Relaxed structures from a DFT study of SiMe3(NMe2) adsorbed on bare Co(0001)

They can include metastable forms and reference structures, such as a clean host or a free molecule. Learned potentials proposed many of the starting structures, and made any amorphous part.

A slab (C5Co64H15NSi, net moment 115.6 μB), relaxed in r2SCAN+rVV10 with the first 32 atoms held:
86
Lattice="9.8533 0 0 -4.9267 8.5332 0 0 0 27" pbc="T T F"
Co 0 1.422 5
Co 2.463 1.422 5
Co 4.927 1.422 5
Co 7.39 1.422 5
Co -1.232 3.555 5
Co 1.232 3.555 5
Co 3.695 3.555 5
Co 6.158 3.555 5
Co -2.463 5.689 5
Co 0 5.689 5
Co 2.463 5.689 5
Co 4.927 5.689 5
Co -3.695 7.822 5
Co -1.232 7.822 5
Co 1.232 7.822 5
Co 3.695 7.822 5
Co 1.232 0.711 7.001
Co 3.695 0.711 7.001
Co 6.158 0.711 7.001
Co 8.622 0.711 7.001
Co 0 2.844 7.001
Co 2.463 2.844 7.001
Co 4.927 2.844 7.001
Co 7.39 2.844 7.001
Co -1.232 4.978 7.001
Co 1.232 4.978 7.001
Co 3.695 4.978 7.001
Co 6.158 4.978 7.001
Co -2.463 7.111 7.001
Co 0 7.111 7.001
Co 2.463 7.111 7.001
Co 4.927 7.111 7.001
Co 4.88 1.448 9.045
Co 7.355 1.446 9.049
Co -1.27 3.576 9.049
Co 1.191 3.585 9.05
Co 3.655 3.576 9.046
Co 4.89 5.713 9.046
Co -0.022 1.434 9.104
Co 2.393 1.432 9.109
Co 6.12 3.579 9.064
Co -2.508 5.717 9.05
Co -0.041 5.713 9.058
Co 2.424 5.711 9.059
Co -1.269 7.843 9.052
Co 1.19 7.846 9.056
Co 3.65 7.843 9.051
Co -3.737 7.876 9.11
Co 3.675 0.731 10.968
Co 6.123 0.735 10.968
Co 8.586 0.728 10.986
Co -0.03 2.867 10.982
Co 2.432 2.879 10.968
Co 4.894 2.869 10.98
Co 7.361 2.864 10.978
Co -1.267 4.994 10.975
Co 1.198 5.002 10.983
Co 3.664 4.997 10.982
Co 6.122 4.998 10.983
Co -2.489 7.121 10.977
Co -0.028 7.128 10.982
Co 2.426 7.125 10.979
Co 4.884 7.123 10.969
Co 1.196 0.731 11.342
H 7.885 0.887 13.261
H -2.403 7.306 13.316
H 3.572 0.887 13.356
H 0.083 3.468 13.365
N 1.481 0.603 13.561
H 2.651 2.38 13.61
H 5.731 7.124 13.71
C 2.726 1.33 13.898
C -3.229 7.715 13.915
H 3.5 7.915 14.011
C 8.357 0.462 14.157
C 0.07 3.119 14.405
Si 0.126 1.268 14.57
H -0.861 3.485 14.848
H 0.901 3.603 14.923
H 7.665 0.641 14.987
H 2.955 1.263 14.971
H -2.95 7.605 14.972
C 0.481 0.863 16.369
H -4.562 8.333 16.589
H 1.472 1.174 16.705
H -0.248 1.4 16.982

A slab (C5Co64H15NSi, net moment 115.5 μB), relaxed in r2SCAN+rVV10 with the first 32 atoms held:
86
Lattice="9.8533 0 0 -4.9267 8.5332 0 0 0 27" pbc="T T F"
Co 0 1.422 5
Co 2.463 1.422 5
Co 4.927 1.422 5
Co 7.39 1.422 5
Co -1.232 3.555 5
Co 1.232 3.555 5
Co 3.695 3.555 5
Co 6.158 3.555 5
Co -2.463 5.689 5
Co 0 5.689 5
Co 2.463 5.689 5
Co 4.927 5.689 5
Co -3.695 7.822 5
Co -1.232 7.822 5
Co 1.232 7.822 5
Co 3.695 7.822 5
Co 1.232 0.711 7.001
Co 3.695 0.711 7.001
Co 6.158 0.711 7.001
Co 8.622 0.711 7.001
Co 0 2.844 7.001
Co 2.463 2.844 7.001
Co 4.927 2.844 7.001
Co 7.39 2.844 7.001
Co -1.232 4.978 7.001
Co 1.232 4.978 7.001
Co 3.695 4.978 7.001
Co 6.158 4.978 7.001
Co -2.463 7.111 7.001
Co 0 7.111 7.001
Co 2.463 7.111 7.001
Co 4.927 7.111 7.001
Co 7.353 1.45 9.049
Co 1.191 3.587 9.046
Co 3.655 3.574 9.046
Co -2.508 5.716 9.05
Co 4.891 5.717 9.049
Co -1.269 7.847 9.05
Co -0.02 1.432 9.1
Co 2.393 1.43 9.115
Co 4.88 1.449 9.051
Co -1.273 3.577 9.05
Co 6.119 3.58 9.067
Co -0.044 5.714 9.057
Co 2.423 5.715 9.053
Co 1.19 7.849 9.056
Co 3.651 7.844 9.056
Co -3.741 7.872 9.105
Co 3.675 0.727 10.976
Co 6.127 0.733 10.974
Co 8.586 0.735 10.98
Co -0.039 2.876 10.965
Co 2.431 2.884 10.97
Co 4.894 2.866 10.986
Co 7.358 2.863 10.986
Co -1.267 4.999 10.985
Co 1.195 5.006 10.974
Co 3.661 4.996 10.968
Co 6.125 4.999 10.982
Co -2.492 7.123 10.968
Co -0.032 7.128 10.978
Co 2.423 7.131 10.977
Co 4.89 7.126 10.988
Co 1.196 0.732 11.332
H 3.558 0.87 13.32
H 4.371 6.628 13.261
H 8.117 1.154 13.359
H 2.281 2.85 13.353
N 1.451 0.91 13.561
H 0.527 2.825 13.605
H -2.094 7.832 13.705
C 2.782 0.367 13.915
C 1.466 2.352 13.895
H 5.938 6.322 14.017
C 4.974 6.816 14.159
C 8.418 0.985 14.399
Si 0.185 0.09 14.57
H 7.632 0.38 14.86
H 8.43 1.957 14.899
H 3.018 0.545 14.973
H 1.639 2.517 14.968
H 4.463 6.313 14.988
C 0.711 0.192 16.37
H -3.362 8.083 16.593
H 0.949 1.204 16.704
H 4.802 8.374 16.982

A slab (C5Co64H15NSi, net moment 115.5 μB), relaxed in r2SCAN+rVV10 with the first 32 atoms held:
86
Lattice="9.8533 0 0 -4.9267 8.5332 0 0 0 27" pbc="T T F"
Co 0 1.422 5
Co 2.463 1.422 5
Co 4.927 1.422 5
Co 7.39 1.422 5
Co -1.232 3.555 5
Co 1.232 3.555 5
Co 3.695 3.555 5
Co 6.158 3.555 5
Co -2.463 5.689 5
Co 0 5.689 5
Co 2.463 5.689 5
Co 4.927 5.689 5
Co -3.695 7.822 5
Co -1.232 7.822 5
Co 1.232 7.822 5
Co 3.695 7.822 5
Co 1.232 0.711 7.001
Co 3.695 0.711 7.001
Co 6.158 0.711 7.001
Co 8.622 0.711 7.001
Co 0 2.844 7.001
Co 2.463 2.844 7.001
Co 4.927 2.844 7.001
Co 7.39 2.844 7.001
Co -1.232 4.978 7.001
Co 1.232 4.978 7.001
Co 3.695 4.978 7.001
Co 6.158 4.978 7.001
Co -2.463 7.111 7.001
Co 0 7.111 7.001
Co 2.463 7.111 7.001
Co 4.927 7.111 7.001
Co 4.882 1.449 9.046
Co 7.352 1.449 9.046
Co -1.271 3.575 9.05
Co 3.654 3.574 9.045
Co -2.507 5.717 9.05
Co 4.889 5.717 9.048
Co -0.015 1.431 9.107
Co 2.394 1.43 9.11
Co 1.191 3.586 9.05
Co 6.118 3.581 9.064
Co -0.042 5.714 9.058
Co 2.422 5.713 9.056
Co -1.27 7.844 9.051
Co 1.189 7.849 9.06
Co 3.65 7.842 9.051
Co -3.739 7.868 9.107
Co 3.673 0.727 10.967
Co 6.126 0.734 10.981
Co 8.579 0.727 10.967
Co -0.037 2.877 10.975
Co 2.436 2.879 10.97
Co 4.896 2.863 10.979
Co 7.355 2.862 10.982
Co -1.269 4.998 10.975
Co 1.198 5.006 10.981
Co 3.663 4.994 10.968
Co 6.126 5.001 10.978
Co -2.494 7.132 10.983
Co -0.031 7.13 10.983
Co 2.423 7.131 10.98
Co 4.887 7.128 10.988
Co 1.198 0.729 11.341
H 0.148 2.843 13.322
H 4.706 6.427 13.264
H 2.504 2.717 13.355
H -1.889 6.943 13.354
N 1.23 1.034 13.561
H 3.352 1.181 13.605
H 8.998 1.434 13.711
C 2.475 1.762 13.896
C 0.099 1.921 13.918
H 3.665 7.636 14.024
C 4.572 7.044 14.162
C -2.196 7.1 14.395
Si -3.779 8.06 14.569
H -2.334 6.108 14.834
H -1.364 7.583 14.913
H 2.532 1.993 14.969
H 0.139 2.214 14.976
H 4.393 6.351 14.992
C 0.98 0.033 16.37
H 0 0.456 16.597
H 1.742 0.74 16.703
H -3.835 7.665 16.98

A slab (C5Co64H15NSi, net moment 115.5 μB), relaxed in r2SCAN+rVV10 with the first 32 atoms held:
86
Lattice="9.8533 0 0 -4.9267 8.5332 0 0 0 27" pbc="T T F"
Co 0 1.422 5
Co 2.463 1.422 5
Co 4.927 1.422 5
Co 7.39 1.422 5
Co -1.232 3.555 5
Co 1.232 3.555 5
Co 3.695 3.555 5
Co 6.158 3.555 5
Co -2.463 5.689 5
Co 0 5.689 5
Co 2.463 5.689 5
Co 4.927 5.689 5
Co -3.695 7.822 5
Co -1.232 7.822 5
Co 1.232 7.822 5
Co 3.695 7.822 5
Co 1.232 0.711 7.001
Co 3.695 0.711 7.001
Co 6.158 0.711 7.001
Co 8.622 0.711 7.001
Co 0 2.844 7.001
Co 2.463 2.844 7.001
Co 4.927 2.844 7.001
Co 7.39 2.844 7.001
Co -1.232 4.978 7.001
Co 1.232 4.978 7.001
Co 3.695 4.978 7.001
Co 6.158 4.978 7.001
Co -2.463 7.111 7.001
Co 0 7.111 7.001
Co 2.463 7.111 7.001
Co 4.927 7.111 7.001
Co 4.881 1.45 9.047
Co 7.355 1.449 9.05
Co -1.271 3.577 9.05
Co 1.193 3.585 9.048
Co 3.655 3.574 9.049
Co 4.891 5.715 9.048
Co -1.268 7.845 9.048
Co -0.02 1.431 9.103
Co 2.393 1.431 9.115
Co 6.119 3.581 9.067
Co -2.507 5.715 9.05
Co -0.043 5.712 9.056
Co 2.425 5.713 9.055
Co 1.191 7.847 9.054
Co 3.652 7.845 9.056
Co -3.738 7.872 9.103
Co 3.677 0.725 10.97
Co 6.124 0.733 10.968
Co 8.585 0.732 10.986
Co -0.037 2.874 10.967
Co 2.433 2.883 10.976
Co 4.894 2.866 10.986
Co 7.358 2.865 10.982
Co -1.266 4.997 10.985
Co 1.195 5.003 10.977
Co 3.664 4.999 10.974
Co 6.124 5.001 10.986
Co -2.49 7.122 10.966
Co -0.029 7.126 10.975
Co 2.427 7.126 10.977
Co 4.894 7.126 10.982
Co 1.198 0.73 11.332
H 7.906 0.473 13.26
H 3.581 0.667 13.347
H 2.459 2.737 13.319
H 5.09 6.492 13.361
N 1.481 0.871 13.561
H -2.209 7.675 13.611
H 0.731 2.858 13.696
C 2.755 0.194 13.895
C 1.644 2.3 13.912
H 8.388 1.989 14.03
C 8.357 0.905 14.162
C 5.088 6.838 14.402
Si 0.155 0.156 14.571
H 4.181 6.438 14.864
H 5.947 6.382 14.899
H 2.987 0.275 14.966
H 7.67 0.69 14.987
H 1.908 2.425 14.971
C 0.501 0.567 16.371
H 0.349 1.624 16.596
H 1.503 0.288 16.703
H 9.646 0.002 16.984

A slab (C5Co64H15NSi, net moment 103.6 μB), relaxed in rev-vdW-DF2 with the first 32 atoms held:
86
Lattice="9.8918 0 0 -4.9459 8.5665 0 0 0 27.1053" pbc="T T F"
Co 0 1.428 5.019
Co 2.473 1.428 5.019
Co 4.946 1.428 5.019
Co 7.419 1.428 5.019
Co -1.237 3.569 5.019
Co 1.237 3.569 5.019
Co 3.709 3.569 5.019
Co 6.182 3.569 5.019
Co -2.473 5.711 5.019
Co 0 5.711 5.019
Co 2.473 5.711 5.019
Co 4.946 5.711 5.019
Co -3.709 7.853 5.019
Co -1.237 7.853 5.019
Co 1.237 7.853 5.019
Co 3.709 7.853 5.019
Co 1.237 0.714 7.028
Co 3.709 0.714 7.028
Co 6.182 0.714 7.028
Co 8.656 0.714 7.028
Co 0 2.855 7.028
Co 2.473 2.855 7.028
Co 4.946 2.855 7.028
Co 7.419 2.855 7.028
Co -1.237 4.997 7.028
Co 1.237 4.997 7.028
Co 3.709 4.997 7.028
Co 6.182 4.997 7.028
Co -2.473 7.139 7.028
Co 0 7.139 7.028
Co 2.473 7.139 7.028
Co 4.946 7.139 7.028
Co 0.03 1.41 9.109
Co 2.459 1.409 9.1
Co 4.955 1.425 9.057
Co 7.433 1.425 9.061
Co -1.227 3.56 9.062
Co 1.244 3.564 9.062
Co 3.72 3.563 9.059
Co 6.193 3.564 9.066
Co -2.465 5.705 9.059
Co 0.01 5.706 9.063
Co 2.484 5.704 9.066
Co 4.957 5.705 9.059
Co -1.225 7.846 9.061
Co 1.246 7.846 9.062
Co 3.718 7.849 9.062
Co -3.7 7.874 9.101
Co 3.736 0.71 10.989
Co 6.187 0.71 10.998
Co 8.649 0.705 11.007
Co 0.005 2.866 11.007
Co 2.484 2.869 10.99
Co 4.957 2.856 11.002
Co 7.424 2.854 11.004
Co -1.23 4.992 11.002
Co 1.245 4.999 11.007
Co 3.718 4.992 11.012
Co 6.187 4.989 11.004
Co -2.455 7.119 10.994
Co 0.013 7.131 11.008
Co 2.475 7.128 11.004
Co 4.941 7.122 10.992
Co 1.239 0.712 11.266
H 3.602 0.824 13.326
H 7.972 0.77 13.28
H -0.058 3.449 13.34
H -2.442 7.29 13.299
N 1.499 0.583 13.572
H 2.712 2.341 13.631
H 5.714 7.143 13.694
C 2.769 1.277 13.899
C -3.264 7.716 13.909
C 8.416 0.448 14.24
H 3.529 7.916 14.226
C 0.077 3.132 14.39
Si 0.157 1.278 14.601
H 0.973 3.64 14.778
H -0.795 3.51 14.949
H 7.701 0.737 15.03
H 3.023 1.18 14.973
H -2.984 7.58 14.971
C 0.56 0.928 16.412
H 1.542 1.313 16.725
H -4.43 8.424 16.659
H -0.198 1.436 17.029

A slab (C5Co64H15NSi, net moment 105.9 μB), relaxed in vdW-DF2 with the first 32 atoms held:
86
Lattice="10.2031 0 0 -5.1016 8.8362 0 0 0 27.9585" pbc="T T F"
Co 0 1.472 5.178
Co 2.55 1.472 5.178
Co 5.102 1.472 5.178
Co 7.652 1.472 5.178
Co -1.276 3.681 5.178
Co 1.276 3.681 5.178
Co 3.826 3.681 5.178
Co 6.377 3.681 5.178
Co -2.55 5.891 5.178
Co 0 5.891 5.178
Co 2.55 5.891 5.178
Co 5.102 5.891 5.178
Co -3.826 8.1 5.178
Co -1.276 8.1 5.178
Co 1.276 8.1 5.178
Co 3.826 8.1 5.178
Co 1.276 0.736 7.249
Co 3.826 0.736 7.249
Co 6.377 0.736 7.249
Co 8.928 0.736 7.249
Co 0 2.945 7.249
Co 2.55 2.945 7.249
Co 5.102 2.945 7.249
Co 7.652 2.945 7.249
Co -1.276 5.155 7.249
Co 1.276 5.155 7.249
Co 3.826 5.155 7.249
Co 6.377 5.155 7.249
Co -2.55 7.363 7.249
Co 0 7.363 7.249
Co 2.55 7.363 7.249
Co 5.102 7.363 7.249
Co 0.021 1.461 9.372
Co 2.557 1.46 9.369
Co 5.116 1.466 9.355
Co 7.667 1.465 9.357
Co -1.262 3.672 9.357
Co 1.289 3.674 9.356
Co 3.841 3.673 9.356
Co 6.391 3.673 9.359
Co -2.538 5.882 9.356
Co 0.014 5.883 9.357
Co 2.565 5.882 9.358
Co 5.116 5.882 9.357
Co -3.812 8.1 9.369
Co -1.261 8.091 9.356
Co 1.289 8.091 9.357
Co 3.839 8.091 9.355
Co 1.284 0.731 11.416
Co 3.847 0.73 11.351
Co 6.387 0.73 11.357
Co 8.931 0.727 11.354
Co 0.009 2.946 11.355
Co 2.566 2.947 11.35
Co 5.114 2.941 11.359
Co 7.662 2.939 11.358
Co -1.265 5.148 11.357
Co 3.838 5.147 11.362
Co 6.387 5.146 11.359
Co 1.287 5.151 11.359
Co -2.535 7.349 11.352
Co 5.108 7.349 11.35
Co 0.014 7.356 11.359
Co 2.56 7.354 11.358
H 8.702 0.324 14.073
H 3.637 0.853 14.142
H -0.006 3.221 14.057
H -2.576 7.558 14.14
N 1.624 0.547 14.738
H 2.813 2.311 14.703
H -4.239 7.397 14.714
C 2.925 1.24 14.881
C -3.296 7.921 14.883
C 0.095 3.09 15.139
C 8.87 0.332 15.154
H 0.954 3.682 15.467
H 3.781 8.129 15.496
H 8.005 0.819 15.616
Si 0.243 1.267 15.61
H -0.797 3.521 15.605
H 3.373 1.093 15.878
H -2.911 7.641 15.878
C 0.51 1.138 17.487
H 0.605 0.097 17.81
H 1.414 1.667 17.803
H -0.333 1.574 18.031
